Relaxed structures: In0.5Al0.125Ga0.375As/In0.4375Al0.5625As on InP(001)

Each layer is strained to the substrate's lattice, and an alloy is one quasirandom cell.

A superlattice of the two layers (Al17As48Ga7In24), relaxed in r2SCAN:
96
Lattice="8.3226 0 0 0 8.3226 0 0 0 34.9448" pbc="T T T"
Al 4.194 4.198 0.718
In 8.286 4.199 0.706
In 8.28 8.28 0.709
In 4.195 8.284 0.757
As 2.185 4.165 2.105
As 2.063 0.004 2.24
As 6.133 4.269 2.224
As 6.252 8.214 2.358
In 2.116 2.128 3.74
In 6.21 2.12 3.744
In 2.112 6.202 3.737
Ga 6.208 6.198 3.745
As 8.219 6.135 5.148
As 0.002 2.192 5.261
As 4.266 6.243 5.256
As 4.162 2.08 5.369
Ga 8.285 4.2 6.644
Ga 4.192 4.195 6.653
Al 4.194 8.292 6.663
In 8.286 8.291 6.652
As 2.076 4.263 7.95
As 6.24 4.165 8.056
As 2.184 8.216 8.054
As 6.135 0.004 8.16
Ga 2.112 6.204 9.445
In 2.112 2.113 9.464
Ga 6.21 2.117 9.472
Ga 6.214 6.213 9.458
As 0.003 6.233 10.755
As 8.215 2.082 10.867
As 4.162 6.124 10.851
As 4.271 2.194 10.965
In 4.195 8.285 12.343
Al 4.196 4.197 12.378
In 8.285 4.197 12.393
In 8.278 8.28 12.378
As 2.195 4.163 13.782
As 2.094 0.004 13.862
As 6.124 4.273 13.901
As 6.215 8.217 13.98
In 2.148 2.104 15.394
In 6.182 2.101 15.395
In 2.141 6.224 15.39
Ga 6.181 6.227 15.397
As 8.219 6.222 16.744
As 0.004 2.097 16.859
As 4.269 6.246 16.959
As 4.166 2.075 17.072
In 8.285 8.284 18.342
Al 4.195 4.19 18.351
In 8.283 4.198 18.38
Al 4.197 8.291 18.38
As 2.193 4.273 19.753
As 2.17 8.212 19.773
As 6.15 -0.001 19.888
As 6.12 4.162 19.869
In 2.132 2.093 21.216
Al 6.195 2.094 21.226
Al 2.129 6.229 21.212
Al 6.196 6.229 21.219
As 0 6.143 22.497
As 8.218 2.178 22.607
As 4.163 6.243 22.634
As 4.275 2.078 22.745
Al 4.189 4.192 24.027
Al 8.289 4.195 24.012
Al 4.192 8.291 24.03
In 8.285 8.289 24.022
As 2.085 4.163 25.312
As 2.187 0.002 25.403
As 6.23 4.273 25.425
As 6.127 8.215 25.518
In 2.144 2.106 26.934
In 6.189 2.104 26.932
In 2.141 6.22 26.935
Al 6.195 6.223 26.934
As 8.221 6.247 28.289
As 0.005 2.074 28.404
As 4.279 6.223 28.491
As 4.167 2.092 28.605
Al 4.195 4.189 29.907
In 8.286 4.196 29.892
Al 4.195 8.289 29.89
In 8.286 8.284 29.916
As 2.177 4.27 31.292
As 2.196 8.213 31.312
As 6.141 4.161 31.405
As 6.12 8.321 31.424
Al 2.133 6.229 32.748
In 2.138 2.091 32.759
Al 6.192 2.091 32.763
Al 6.193 6.229 32.755
As 0.002 6.243 34.008
As 8.217 2.074 34.126
As 4.164 6.15 34.167
As 4.28 2.169 34.285
